Relaxed surfaces of BaMgAl (P4/nmm)

Miller indices refer to the conventional cell with roughly a = 4.8 Å, c = 8.2 Å. A slab's termination, or an adsorbate's site, needn't be the most stable one. Unless it was free, the lattice is the bulk crystal's, which may come from another functional.

A (001) slab (4 Al, 4 Ba and 4 Mg atoms), relaxed in r2SCAN:
12
Lattice="4.9041 0 0 0 4.9041 0 0 0 29.3524" pbc="T T F"
Ba 3.678 3.678 7.913
Al 1.226 1.226 8.992
Mg 3.678 1.226 10.605
Mg 1.226 3.678 10.605
Al 3.678 3.678 12.21
Ba 1.226 1.226 13.329
Ba 3.678 3.678 16.024
Al 1.226 1.226 17.143
Mg 3.678 1.226 18.748
Mg 1.226 3.678 18.748
Al 3.678 3.678 20.361
Ba 1.226 1.226 21.439
